Relaxed point defects in Ba2Sc2O5 (Pbam)

Each is one defect in a periodic cell, named by the atoms that it adds and removes. Nearby atoms may have rearranged, and its site needn't be the most stable one. Unless it was free, the lattice is the bulk crystal's, which may come from another functional.

O in place of one Ba atom (Ba15O41Sc16, charge -2), loosely relaxed in r2SCAN:
72
Lattice="-5.9674 0 7.9929 -5.9674 0 -7.9929 0 -11.8078 0" pbc="T T T"
Sc -7.336 -10.259 -6.026
Sc -4.598 -1.529 -5.998
O -6.12 -8.713 -5.914
O -5.851 -3.068 -5.946
O -6.113 -0.106 -5.917
Ba -4.559 -10.295 -4.051
O -7.844 -10.607 -4
Ba -7.526 -7.384 -4.038
O -4.781 -7.054 -4.009
O -7.141 -4.737 -3.978
Ba -4.387 -4.408 -4.001
Ba -7.398 -1.494 -3.976
O -4.123 -1.151 -3.987
Sc -7.383 -10.291 -1.982
O -3.132 -8.97 -1.986
O -6.021 -8.823 -2.044
O -8.668 -8.591 -1.993
Sc -4.412 -7.488 -2.001
O -2.997 -5.901 -1.976
Sc -7.577 -4.353 -1.976
Sc -1.574 -4.345 -1.99
O -5.856 -3.058 -1.989
O -2.884 -2.875 -1.996
O -8.84 -2.843 -1.991
Sc -4.568 -1.567 -2.001
O -5.994 -0.038 -2.039
Sc -10.446 -7.591 -1.89
O -9.012 -5.854 -1.945
O -9.669 -9.642 -1.655
O -1.918 -10.664 0.014
O -7.509 -10.578 0.024
Ba -4.611 -10.297 0.001
Ba -1.605 -7.434 0.019
O -4.825 -7.075 0.018
O -10.872 -6.989 0.005
O -7.104 -4.728 0.018
O -1.188 -4.716 0.013
Ba -10.357 -4.366 0.011
Ba -4.375 -4.392 0.013
Ba -7.403 -1.472 0.016
Ba -1.375 -1.452 0.007
O -10.188 -1.347 0.018
O -4.188 -1.182 0.004
Ba -7.527 -7.402 0.081
Sc -10.385 -7.512 1.943
Sc -7.409 -10.228 2.009
O -3.098 -8.942 1.991
Sc -4.392 -7.478 2.038
O -8.985 -5.873 1.972
O -3.007 -5.887 2.014
Sc -7.56 -4.336 2.009
Sc -1.579 -4.328 2.007
O -5.857 -3.06 2.009
O -2.878 -2.857 2.005
O -8.838 -2.843 2.024
Sc -4.572 -1.572 2.014
O -8.984 -8.863 2.06
O -6.061 -8.773 2.051
O -5.994 -0.041 2.051
O -7.815 -10.629 4.027
Ba -4.609 -10.346 3.971
Ba -7.596 -7.42 4.002
O -7.13 -4.763 3.998
Ba -4.385 -4.435 4.034
Ba -7.384 -1.488 4
O -4.134 -1.17 4.003
O -4.753 -7.135 4.06
O -6.115 -0.099 5.944
O -6.268 -8.609 5.952
O -5.85 -3.064 5.975
Sc -4.597 -1.514 6.027
Sc -7.352 -10.245 6.052

O in place of one Ba atom (Ba15O41Sc16, charge -4), loosely relaxed in r2SCAN:
72
Lattice="-5.9674 0 7.9929 -5.9674 0 -7.9929 0 -11.8078 0" pbc="T T T"
Sc -7.354 -10.236 -6.058
O -5.877 -3.046 -5.994
O -6.118 -0.065 -5.965
O -6.151 -8.675 -5.941
Ba -4.472 -10.361 -4.181
O -7.867 -10.643 -4.079
O -4.82 -6.973 -4.052
Ba -4.41 -4.316 -4.068
Ba -7.596 -7.376 -4.03
O -7.184 -4.71 -4.006
Ba -7.335 -1.486 -4.035
O -4.285 -1.283 -3.922
O -6.054 -8.735 -2.16
Sc -7.382 -10.189 -2.105
O -8.994 -8.835 -2.118
Sc -4.404 -7.45 -2.072
Sc -1.588 -4.323 -2.062
O -3.102 -8.916 -2.003
Sc -10.385 -7.475 -1.966
O -3 -5.876 -2.014
O -9.012 -5.841 -2.001
Sc -7.569 -4.325 -1.991
O -5.851 -3.103 -1.98
O -8.828 -2.818 -2.045
O -2.878 -2.845 -2.013
Sc -4.619 -1.566 -1.967
O -6.04 -0.03 -2.043
O -7.479 -10.384 -0.113
O -4.838 -7.07 -0.059
O -10.332 -1.462 -0.117
O -1.93 -10.651 0.001
Ba -4.656 -10.27 -0.028
Ba -7.593 -7.491 -0.024
Ba -1.599 -7.4 -0.024
O -10.872 -6.953 -0.02
O -7.093 -4.782 -0.024
O -1.195 -4.691 -0.048
Ba -4.378 -4.39 -0.018
Ba -10.38 -4.302 -0.012
Ba -1.332 -1.447 -0.016
Ba -7.549 -1.33 0.034
O -4.142 -1.133 -0.009
Sc -7.565 -10.323 1.942
Sc -10.407 -7.454 1.93
O -8.977 -5.887 1.927
O -3.003 -5.883 1.944
Sc -10.433 -1.353 1.919
O -5.888 -11.734 1.993
O -3.124 -8.919 1.961
O -9.011 -8.798 2.045
O -6.095 -8.709 1.999
Sc -4.443 -7.471 1.97
Sc -7.562 -4.363 1.951
Sc -1.56 -4.292 1.966
O -5.897 -2.994 1.96
O -8.899 -2.948 1.964
O -2.903 -2.859 1.965
Sc -4.579 -1.517 1.968
O -8.881 -0.055 1.97
O -7.136 -4.77 3.937
Ba -7.507 -1.384 3.884
O -4.115 -1.128 3.945
Ba -4.635 -10.27 3.99
Ba -7.564 -7.451 3.954
O -4.783 -7.042 3.986
Ba -4.379 -4.399 3.951
O -7.687 -10.451 4.082
O -5.843 -3.119 5.863
Sc -4.638 -1.552 5.91
O -6.129 -0.11 5.897
O -6.118 -8.661 5.956
Sc -7.317 -10.219 6.062

O in place of one Ba atom (Ba15O41Sc16, charge -1, atomic moments summing to 0.9 μB), loosely relaxed in r2SCAN:
72
Lattice="-5.9674 0 7.9929 -5.9674 0 -7.9929 0 -11.8078 0" pbc="T T T"
Sc -7.33 -10.249 -6.031
Sc -4.601 -1.536 -5.986
O -6.115 -8.71 -5.91
O -5.859 -3.065 -5.94
O -6.11 -0.103 -5.915
O -7.838 -10.616 -4.003
Ba -4.56 -10.29 -4.047
Ba -7.521 -7.378 -4.03
O -4.775 -7.057 -4.007
O -7.15 -4.733 -3.974
Ba -4.393 -4.41 -3.992
Ba -7.402 -1.506 -3.982
O -4.124 -1.142 -3.986
Sc -7.364 -10.297 -1.988
O -3.119 -8.978 -1.997
O -6.015 -8.828 -2.039
O -8.674 -8.612 -2.005
Sc -4.403 -7.489 -2.002
O -2.993 -5.905 -1.977
Sc -7.584 -4.352 -1.977
Sc -1.582 -4.344 -1.989
O -5.871 -3.052 -1.99
O -2.888 -2.869 -1.99
O -8.85 -2.828 -1.991
Sc -4.572 -1.572 -2.002
O -5.998 -0.042 -2.036
Sc -10.437 -7.578 -1.886
O -9.016 -5.858 -1.944
O -9.648 -9.662 -1.629
O -1.9 -10.67 0.01
O -7.511 -10.602 0.031
Ba -4.593 -10.284 -0.006
Ba -1.599 -7.424 0.021
O -4.822 -7.079 0.015
O -10.865 -6.991 0.009
O -7.113 -4.728 0.014
O -1.194 -4.707 0.016
Ba -10.369 -4.376 0.004
Ba -4.384 -4.4 0
Ba -7.407 -1.498 0.012
Ba -1.387 -1.475 0.016
O -10.211 -1.33 0.017
O -4.197 -1.171 0.005
Ba -7.524 -7.394 0.069
Sc -10.38 -7.515 1.948
Sc -7.406 -10.213 2.016
O -3.09 -8.948 1.987
O -6.054 -8.771 2.044
Sc -4.385 -7.477 2.034
O -8.988 -5.875 1.972
O -3.01 -5.884 2.012
Sc -7.57 -4.339 2.005
Sc -1.585 -4.329 2.012
O -5.871 -3.053 2.001
O -2.889 -2.854 2.01
O -8.848 -2.839 2.009
Sc -4.571 -1.585 2.001
O -5.989 -0.022 2.045
O -8.978 -8.875 2.074
O -7.777 -10.642 4.035
Ba -4.591 -10.312 3.977
Ba -7.582 -7.4 3.995
O -7.138 -4.749 3.995
Ba -4.396 -4.448 4.041
Ba -7.403 -1.523 4.002
O -4.17 -1.16 3.994
O -4.741 -7.14 4.059
O -6.104 -0.09 5.949
O -6.252 -8.599 5.95
O -5.861 -3.056 5.973
Sc -4.598 -1.528 6.021
Sc -7.342 -10.224 6.06

O in place of one Ba atom (Ba15O41Sc16, charge -3, atomic moments summing to 0.8 μB), loosely relaxed in r2SCAN:
72
Lattice="-5.9674 0 7.9929 -5.9674 0 -7.9929 0 -11.8078 0" pbc="T T T"
Sc -7.363 -10.24 -6.065
Sc -4.543 -1.424 -6.069
O -6.15 -8.689 -5.954
O -5.865 -3.047 -5.995
O -6.161 -0.1 -5.969
Ba -4.525 -10.3 -4.17
O -7.845 -10.619 -4.054
Ba -4.403 -4.357 -4.066
Ba -7.595 -7.382 -4.034
O -4.826 -7.004 -4.043
O -7.159 -4.716 -4.009
Ba -7.356 -1.488 -4.018
O -4.196 -1.185 -3.977
Sc -7.397 -10.197 -2.079
O -9 -8.836 -2.109
O -6.079 -8.73 -2.091
Sc -4.411 -7.447 -2.061
Sc -1.587 -4.324 -2.055
O -6.001 -0.003 -2.059
O -3.115 -8.922 -2.029
Sc -10.399 -7.48 -1.973
O -8.986 -5.858 -1.997
O -3.004 -5.874 -2.031
Sc -7.558 -4.329 -2.004
O -5.854 -3.054 -2.007
O -8.838 -2.836 -2.036
O -2.883 -2.843 -2.047
Sc -4.591 -1.544 -1.996
O -7.567 -10.506 -0.073
O -4.831 -7.063 -0.052
O -10.264 -1.42 -0.086
O -1.943 -10.641 -0.022
Ba -4.66 -10.278 -0.028
Ba -7.594 -7.455 -0.017
Ba -1.599 -7.392 -0.027
O -10.874 -6.953 -0.029
O -7.093 -4.758 -0.027
O -1.204 -4.682 -0.047
Ba -4.381 -4.387 -0.03
Ba -10.371 -4.326 -0.016
Ba -1.357 -1.459 -0.031
Ba -7.475 -1.389 0.031
O -4.149 -1.157 -0.025
Sc -10.411 -7.459 1.924
O -8.984 -5.872 1.935
O -8.958 -11.79 1.954
O -5.88 -11.737 2.003
Sc -7.498 -10.264 1.968
O -3.124 -8.92 1.961
O -8.986 -8.769 2.048
O -6.096 -8.72 1.987
Sc -4.437 -7.464 1.969
O -3.005 -5.877 1.951
Sc -7.56 -4.36 1.955
Sc -1.563 -4.303 1.968
O -5.886 -2.988 1.965
O -8.893 -2.941 1.981
O -2.894 -2.857 1.973
Sc -4.563 -1.516 1.976
O -7.124 -4.758 3.945
Ba -7.434 -1.439 3.896
O -7.756 -10.538 4.035
Ba -4.617 -10.27 3.993
Ba -7.578 -7.424 3.951
O -4.792 -7.047 3.98
Ba -4.374 -4.4 3.97
O -4.11 -1.129 3.962
O -6.137 -8.674 5.922
O -5.855 -3.086 5.891
Sc -4.628 -1.537 5.93
O -6.128 -0.104 5.892
Sc -7.334 -10.235 6.039

O in place of one Sc atom (Ba16O41Sc15, charge +1), loosely relaxed in r2SCAN:
72
Lattice="-5.9674 0 7.9929 -5.9674 0 -7.9929 0 -11.8078 0" pbc="T T T"
O -5.567 -2.611 -6.221
O -6.124 -8.712 -6.022
O -6.151 -11.739 -5.898
O -7.04 -4.604 -4.115
Ba -4.259 -4.301 -4.05
O -7.777 -10.632 -4.021
Ba -4.563 -10.398 -4.004
Ba -7.526 -7.408 -3.993
O -4.834 -7.009 -3.989
Ba -7.243 -1.505 -4.012
O -4.013 -1.041 -3.677
O -8.934 -5.877 -2.089
Sc -7.409 -10.283 -1.985
O -9.074 -8.958 -2.038
O -3.097 -8.958 -2.032
O -6.091 -8.807 -1.993
Sc -10.363 -7.464 -2.034
Sc -4.404 -7.473 -2.022
O -2.939 -5.941 -1.966
Sc -1.538 -4.386 -1.962
Sc -7.517 -4.302 -2.035
O -5.843 -3.075 -2.007
O -2.868 -2.941 -1.905
O -8.842 -2.788 -1.894
Sc -4.547 -1.562 -1.891
O -6.064 -0.045 -1.917
O -7.119 -4.781 -0.083
Ba -4.417 -4.447 -0.064
O -7.942 -10.737 -0.002
O -1.829 -10.598 -0.024
Ba -4.584 -10.29 -0.031
Ba -10.585 -10.208 0.037
Ba -7.581 -7.43 -0.029
Ba -1.582 -7.41 -0.038
O -10.71 -7.109 -0.02
O -4.829 -7.088 -0.019
Ba -10.219 -4.443 0.012
Ba -1.445 -1.47 -0.025
O -1.023 -4.739 0.073
Ba -7.344 -1.56 0.093
O -4.089 -1.1 0.059
O -10.365 -1.429 0.219
O -10.771 -1.494 1.534
O -6.109 -8.799 1.941
Sc -7.412 -10.28 1.981
Sc -1.5 -10.163 1.96
O -9.097 -8.989 2.026
O -3.146 -8.943 2.004
Sc -10.359 -7.462 2.02
Sc -4.459 -7.483 1.979
O -8.889 -5.988 1.99
O -3.043 -5.905 1.985
Sc -7.43 -4.451 1.992
Sc -1.709 -4.446 1.964
O -5.759 -3.117 1.958
O -8.691 -3.044 1.979
O -2.794 -2.827 1.972
Sc -4.535 -1.576 1.996
O -5.986 -0.035 1.985
Ba -7.511 -1.541 3.928
O -7.691 -10.63 3.988
Ba -4.628 -10.309 3.986
Ba -7.571 -7.434 3.996
O -4.847 -7.08 3.964
O -7.099 -4.764 4.039
Ba -4.417 -4.426 3.993
O -4.126 -1.185 3.98
Sc -4.586 -1.593 5.863
Sc -7.382 -10.235 5.977
O -6.082 -8.756 6
O -5.856 -3.044 5.952
O -5.854 -11.791 6.08

O in place of one Sc atom (Ba16O41Sc15, charge -1), loosely relaxed in r2SCAN:
72
Lattice="-5.9674 0 7.9929 -5.9674 0 -7.9929 0 -11.8078 0" pbc="T T T"
Sc -7.442 -10.172 -5.959
O -6.115 -8.747 -5.992
O -5.927 -3.271 -6.033
O -5.819 -0.065 -5.819
O -4.483 -0.66 -5.508
Ba -4.408 -4.258 -4.165
O -4.383 -1.15 -4.13
O -7.767 -10.664 -4.008
Ba -4.575 -10.175 -3.964
Ba -7.567 -7.395 -3.967
O -4.802 -7.118 -4.008
O -7.144 -4.79 -3.965
Ba -7.306 -1.614 -4.031
Sc -1.61 -4.312 -2.056
O -8.861 -2.954 -2.086
O -2.905 -2.771 -2.15
O -5.911 -11.762 -1.997
Sc -7.39 -10.264 -1.992
O -9.097 -8.993 -1.975
O -6.109 -8.754 -2.001
Sc -10.376 -7.475 -1.96
Sc -4.414 -7.437 -1.989
O -8.919 -5.977 -1.977
O -3.037 -5.89 -2.028
Sc -7.532 -4.39 -1.992
O -5.866 -3.003 -1.979
O -3.116 -8.949 -1.918
Sc -4.585 -1.529 -1.912
O -9.953 -0.976 -0.4
O -1.297 -4.723 -0.074
O -7.715 -10.584 0.017
Ba -10.506 -10.38 0.02
Ba -4.622 -10.314 0.028
Ba -7.567 -7.438 0.009
Ba -1.598 -7.377 -0.022
O -4.83 -7.091 0.02
O -10.84 -6.997 0.004
O -7.045 -4.797 -0.028
Ba -4.352 -4.402 -0.015
Ba -7.51 -1.524 0.035
O -4.107 -1.17 -0.011
O -1.728 -10.74 0.093
Ba -10.343 -4.23 0.094
Ba -1.168 -1.603 0.065
Sc -7.414 -10.265 2.023
O -9.1 -8.962 1.983
O -3.115 -8.98 1.994
O -6.094 -8.799 2.044
Sc -4.419 -7.478 2.013
Sc -10.366 -7.437 1.977
O -8.894 -5.982 1.994
O -3.007 -5.982 2.009
Sc -7.442 -4.434 1.989
Sc -1.576 -4.378 1.983
O -5.771 -3.099 2.029
O -8.682 -3.008 1.985
O -2.858 -2.864 1.981
Sc -4.529 -1.58 1.979
O -6.001 -0.026 2.008
Ba -7.429 -1.517 3.893
O -4.045 -1.095 3.906
O -7.892 -10.652 4.025
Ba -4.596 -10.308 4.019
Ba -7.588 -7.423 4.023
O -4.807 -7.124 4.025
O -7.065 -4.827 4.018
Ba -4.363 -4.452 4.011
Sc -4.552 -1.564 5.843
O -6.064 -0.049 5.889
Sc -7.395 -10.303 6.033
O -6.096 -8.815 6.026
O -5.878 -3.067 5.968

O in place of one Sc atom (Ba16O41Sc15, charge -3), loosely relaxed in r2SCAN:
72
Lattice="-5.9674 0 7.9929 -5.9674 0 -7.9929 0 -11.8078 0" pbc="T T T"
O -6.157 -11.725 -5.995
O -5.911 -3.28 -5.989
Sc -7.455 -10.24 -5.941
O -6.175 -8.707 -5.932
Sc -4.447 -7.456 -5.914
Ba -4.388 -4.187 -4.081
Ba -7.157 -1.52 -4.055
Ba -4.637 -10.485 -3.999
O -4.887 -6.982 -3.962
O -7.847 -10.663 -3.938
Ba -7.592 -7.454 -3.92
O -7.202 -4.778 -3.925
O -4.058 -1.143 -3.659
Sc -1.476 -10.307 -1.968
O -3.165 -8.985 -2.026
O -6.142 -8.812 -2.003
Sc -4.466 -7.508 -2.009
O -2.993 -5.985 -1.967
Sc -7.496 -10.363 -1.909
O -9.1 -8.893 -1.946
Sc -10.413 -7.443 -1.935
O -8.984 -5.943 -1.935
Sc -7.553 -4.386 -1.949
Sc -1.57 -4.39 -1.94
O -5.876 -3.067 -1.923
O -8.91 -2.972 -1.932
O -5.982 -0.015 -1.875
O -2.885 -2.952 -1.843
Sc -4.529 -1.583 -1.836
O -9.159 -0.093 -1.577
O -9.763 -0.756 -0.356
O -1.874 -10.548 0.021
Ba -4.655 -10.283 0.037
Ba -7.602 -7.497 0.041
Ba -1.675 -7.472 0.037
O -4.813 -7.189 0.035
O -7.041 -4.882 -0.004
O -1.202 -4.875 0.017
Ba -4.348 -4.499 0.007
Ba -7.353 -1.516 0.039
O -7.662 -10.438 0.137
Ba -10.616 -10.219 0.084
O -10.824 -7.097 0.066
Ba -10.375 -4.331 0.12
Ba -1.249 -1.511 0.144
O -4.017 -1.068 0.1
O -8.699 -3.004 1.91
O -8.923 -5.989 2.032
O -3.049 -5.98 2.046
Sc -7.466 -4.442 1.993
Sc -1.564 -4.398 2.031
O -5.778 -3.146 1.961
O -2.865 -2.91 2.006
Sc -4.539 -1.614 1.989
Sc -7.398 -10.255 2.105
O -9.154 -8.981 2.098
O -3.222 -8.995 2.105
O -6.145 -8.743 2.14
Sc -4.465 -7.489 2.079
O -6.006 -0.051 2.054
O -4.14 -1.252 3.924
O -7.856 -10.69 4.047
O -7.127 -4.75 4.042
Ba -4.359 -4.425 4.035
Ba -7.519 -1.566 3.98
Ba -4.569 -10.383 4.121
Ba -7.62 -7.409 4.057
O -4.883 -7.045 4.074
Sc -4.548 -1.581 5.836
O -6.118 -8.823 6.032
O -6.115 -0.119 6.003
O -5.856 -3.109 6.075

O in place of one Sc atom (Ba16O41Sc15, charge -5), loosely relaxed in r2SCAN:
72
Lattice="-5.9674 0 7.9929 -5.9674 0 -7.9929 0 -11.8078 0" pbc="T T T"
O -6.152 -8.768 -5.994
O -5.962 -3.335 -5.996
O -6.254 -0.061 -5.997
O -7.941 -10.641 -4.059
Ba -4.495 -10.522 -4.129
O -4.98 -6.978 -4.062
Ba -4.479 -4.371 -4.114
Ba -7.681 -7.497 -3.964
Ba -7.392 -1.533 -4.031
O -7.361 -4.78 -3.941
O -3.1 -0.142 -2.374
O -2.999 -2.972 -2.25
O -6.151 -8.817 -2.167
O -5.983 -0.111 -2.196
O -3.155 -8.942 -2.1
Sc -4.499 -7.522 -2.108
O -3.065 -5.95 -2.088
Sc -1.622 -4.378 -2.071
O -5.896 -3.079 -2.092
Sc -7.567 -10.453 -2.038
Sc -1.601 -10.454 -1.959
O -9.124 -8.944 -1.897
Sc -10.467 -7.523 -1.891
O -9.029 -5.952 -1.909
Sc -7.589 -4.378 -1.929
Sc -4.494 -1.51 -1.859
O -8.965 -2.971 -1.753
O -9.065 -0.142 -1.621
Ba -4.662 -10.334 -0.093
O -4.807 -7.184 -0.084
O -1.392 -4.776 -0.06
Ba -4.385 -4.482 -0.077
O -7.379 -10.384 -0.036
Ba -7.56 -7.563 -0.019
Ba -1.714 -7.495 -0.034
O -7.03 -4.882 -0.018
Ba -1.43 -1.53 0.027
O -4.242 -1.351 0.045
O -1.97 -10.638 0.062
Ba -10.458 -10.527 0.14
O -10.95 -6.975 0.062
Ba -10.441 -4.368 0.117
Ba -7.532 -1.419 0.123
Sc -7.492 -10.388 1.995
Sc -1.493 -10.27 1.999
O -9.123 -8.916 1.997
O -3.201 -8.945 1.995
O -6.17 -8.656 2
Sc -10.44 -7.467 1.996
Sc -4.51 -7.512 1.997
O -8.95 -6.005 1.997
O -3.173 -5.906 1.996
Sc -7.508 -4.492 1.998
Sc -1.652 -4.393 1.996
O -5.828 -3.197 2.002
O -8.772 -3.08 2
O -2.897 -2.866 1.996
Sc -4.62 -1.67 1.999
O -8.906 -0.02 2
O -5.843 -0.014 2
Ba -7.531 -1.42 3.877
O -7.39 -10.383 4.028
Ba -7.559 -7.558 4.018
O -7.031 -4.887 4.013
O -4.234 -1.348 3.954
Ba -4.664 -10.331 4.082
O -4.802 -7.185 4.079
Ba -4.387 -4.486 4.07
Sc -4.494 -1.509 5.857
O -5.894 -3.079 6.087
O -6.152 -8.819 6.159
O -5.981 -0.106 6.187

O in place of one Sc atom (Ba16O41Sc15, charge -2, atomic moments summing to 0.9 μB), relaxed in r2SCAN:
72
Lattice="-5.9674 0 7.9929 -5.9674 0 -7.9929 0 -11.8078 0" pbc="T T T"
O -5.93 -3.353 -6.219
O -6.198 -11.767 -5.974
Sc -7.452 -10.246 -5.938
O -6.161 -8.716 -5.914
Sc -4.442 -7.458 -5.91
Ba -4.362 -4.201 -4.097
Ba -4.635 -10.493 -4.002
O -7.122 -4.752 -3.955
Ba -7.229 -1.466 -4.008
O -7.848 -10.65 -3.928
Ba -7.575 -7.476 -3.903
O -4.843 -6.97 -3.936
O -4.104 -1.185 -3.693
Sc -1.473 -10.308 -1.967
O -3.152 -8.975 -2.008
O -6.126 -8.811 -1.995
Sc -4.459 -7.515 -1.984
O -8.965 -5.941 -1.974
Sc -7.532 -4.38 -1.973
Sc -1.555 -4.361 -1.959
O -8.89 -2.969 -1.977
Sc -7.492 -10.355 -1.895
O -9.091 -8.892 -1.944
Sc -10.408 -7.451 -1.946
O -2.934 -5.964 -1.889
O -5.863 -3.079 -1.934
O -2.88 -2.944 -1.868
O -5.985 -0.018 -1.876
Sc -4.539 -1.582 -1.85
O -9.156 -0.096 -1.569
O -9.754 -0.771 -0.36
O -1.866 -10.533 0.024
Ba -4.649 -10.295 0.045
Ba -7.596 -7.503 0.036
Ba -1.652 -7.511 0.047
O -4.827 -7.163 0.047
O -7.076 -4.854 -0.014
Ba -4.384 -4.475 0.004
Ba -7.351 -1.514 0.045
O -7.654 -10.434 0.143
Ba -10.609 -10.231 0.09
O -10.824 -7.089 0.058
O -1.181 -4.786 0.092
Ba -10.248 -4.389 0.054
Ba -1.28 -1.498 0.123
O -4.029 -1.091 0.102
O -8.739 -3.017 1.911
O -8.912 -5.997 2.032
O -3.042 -5.976 2.044
Sc -7.476 -4.432 1.99
O -5.8 -3.138 1.975
Sc -4.559 -1.603 2.001
Sc -7.402 -10.253 2.111
O -9.147 -8.975 2.096
O -3.21 -8.985 2.106
O -6.143 -8.743 2.147
Sc -4.473 -7.499 2.082
Sc -1.664 -4.442 2.093
O -2.886 -2.918 2.052
O -6.008 -0.045 2.057
O -4.146 -1.229 3.931
O -7.159 -4.733 4.048
Ba -7.541 -1.55 3.963
O -7.874 -10.698 4.053
Ba -4.569 -10.38 4.121
Ba -7.626 -7.418 4.071
O -4.892 -7.029 4.069
Ba -4.407 -4.412 4.051
Sc -4.553 -1.568 5.838
O -6.105 -8.83 6.032
O -6.122 -0.129 6.002
O -5.834 -3.13 6.089

Ba in place of one O atom (Ba17O39Sc16, charge +2, atomic moments summing to 1.2 μB), loosely relaxed in r2SCAN:
72
Lattice="-5.9674 0 7.9929 -5.9674 0 -7.9929 0 -11.8078 0" pbc="T T T"
O -6.022 -8.626 -6.154
O -5.854 -11.698 -6.002
Sc -7.307 -10.203 -6.029
O -5.88 -2.931 -5.985
Sc -4.551 -1.476 -5.937
Sc -4.333 -7.529 -5.512
O -7.731 -10.642 -4.068
Ba -7.514 -7.372 -4.079
O -7.231 -4.717 -3.982
Ba -4.395 -4.351 -3.989
Ba -7.369 -1.544 -4.021
O -4.11 -1.184 -3.955
Ba -4.533 -10.42 -3.908
O -4.944 -6.952 -3.787
O -9.064 -9.015 -2.075
Sc -7.381 -10.282 -2.044
O -3.103 -8.957 -2.021
O -6.08 -8.813 -2.008
Sc -4.455 -7.502 -1.955
O -3.009 -5.919 -1.956
Sc -7.557 -4.351 -1.995
Sc -1.53 -4.408 -1.984
O -5.873 -3.087 -2.001
O -8.829 -2.831 -2.024
Sc -4.549 -1.618 -1.979
O -5.97 -0.047 -2.006
O -9.07 -5.986 -1.903
O -2.862 -2.91 -1.933
O -7.763 -10.62 -0.005
O -1.824 -10.628 -0.004
Ba -10.448 -10.373 -0.004
Ba -4.62 -10.395 -0.003
Ba -7.504 -7.483 -0.005
Ba -2.064 -7.491 -0.004
O -4.865 -7.097 -0.005
Ba -11.052 -6.76 -0.006
O -0.969 -4.883 -0.004
O -7.175 -4.761 -0.005
Ba -4.417 -4.397 -0.004
Ba -10.24 -3.827 -0.004
Ba -7.312 -1.471 -0.005
Ba -1.416 -1.493 -0.005
O -10.095 -1.184 -0.004
O -4.155 -1.185 -0.004
Sc -4.456 -7.502 1.945
O -9.068 -5.987 1.894
O -3.009 -5.919 1.947
O -2.861 -2.909 1.924
Sc -7.381 -10.281 2.035
O -3.102 -8.955 2.012
O -6.08 -8.813 1.999
Sc -7.557 -4.35 1.987
Sc -1.53 -4.408 1.976
O -5.873 -3.086 1.992
O -8.829 -2.83 2.015
Sc -4.549 -1.617 1.97
O -5.972 -0.048 1.997
O -9.063 -9.013 2.066
O -4.944 -6.951 3.778
Ba -4.534 -10.421 3.897
O -4.11 -1.184 3.947
O -7.232 -4.716 3.973
Ba -4.395 -4.351 3.979
Ba -7.369 -1.544 4.015
O -7.73 -10.642 4.058
Ba -7.515 -7.372 4.072
Sc -4.332 -7.53 5.501
Sc -4.551 -1.477 5.929
O -5.854 -11.699 5.993
Sc -7.308 -10.204 6.02
O -5.879 -2.932 5.977
O -6.022 -8.627 6.143

Ba in place of one O atom (Ba17O39Sc16, charge +4), loosely relaxed in r2SCAN:
72
Lattice="-5.9674 0 7.9929 -5.9674 0 -7.9929 0 -11.8078 0" pbc="T T T"
O -6.011 -8.468 -6.182
O -5.806 -11.648 -6.003
Sc -7.265 -10.165 -6.03
O -5.892 -2.94 -5.99
Sc -4.557 -1.476 -5.928
Sc -4.299 -7.636 -5.438
O -7.683 -10.635 -4.09
Ba -7.515 -7.397 -4.06
O -7.256 -4.75 -3.987
Ba -4.393 -4.331 -3.982
Ba -7.37 -1.524 -4.029
Ba -4.499 -10.478 -3.86
O -4.122 -1.214 -3.94
O -4.966 -6.928 -3.791
Sc -7.345 -10.305 -2.052
O -9.032 -9.05 -2.128
O -3.08 -8.941 -2.052
O -6.069 -8.814 -2.015
Sc -4.451 -7.5 -1.962
O -2.984 -5.923 -1.952
Sc -1.57 -4.375 -1.99
Sc -7.547 -4.321 -1.996
O -5.893 -3.108 -1.984
O -8.825 -2.825 -2.042
Sc -4.564 -1.627 -1.959
O -5.972 -0.067 -1.996
O -2.882 -2.922 -1.915
O -9.333 -6.011 -1.838
O -7.741 -10.588 -0.004
O -1.78 -10.569 -0.004
Ba -10.402 -10.395 -0.005
Ba -4.602 -10.389 -0.007
Ba -7.484 -7.538 -0.003
Ba -2.094 -7.524 -0.004
O -4.863 -7.109 -0.005
Ba -11.085 -6.691 -0.002
O -0.882 -4.959 -0.005
O -7.25 -4.809 -0.005
Ba -4.449 -4.425 -0.004
Ba -10.184 -3.788 -0.006
Ba -7.323 -1.447 -0.004
Ba -1.411 -1.45 -0.006
O -10.088 -1.183 -0.004
O -4.136 -1.17 -0.005
O -9.328 -6.011 1.829
O -2.985 -5.922 1.942
O -2.882 -2.92 1.906
Sc -7.345 -10.304 2.043
O -3.081 -8.942 2.043
O -6.068 -8.815 2.007
Sc -4.451 -7.501 1.952
Sc -1.571 -4.374 1.981
Sc -7.548 -4.322 1.987
O -5.893 -3.108 1.974
O -8.825 -2.826 2.034
Sc -4.564 -1.627 1.95
O -5.972 -0.065 1.987
O -9.032 -9.05 2.121
O -4.965 -6.929 3.782
Ba -4.499 -10.479 3.854
O -4.123 -1.215 3.931
Ba -7.515 -7.395 4.048
O -7.254 -4.749 3.978
Ba -4.394 -4.33 3.971
Ba -7.369 -1.525 4.021
O -7.683 -10.634 4.081
Sc -4.299 -7.638 5.429
Sc -4.557 -1.475 5.92
O -5.806 -11.646 5.995
Sc -7.266 -10.164 6.021
O -5.892 -2.94 5.981
O -6.013 -8.466 6.173
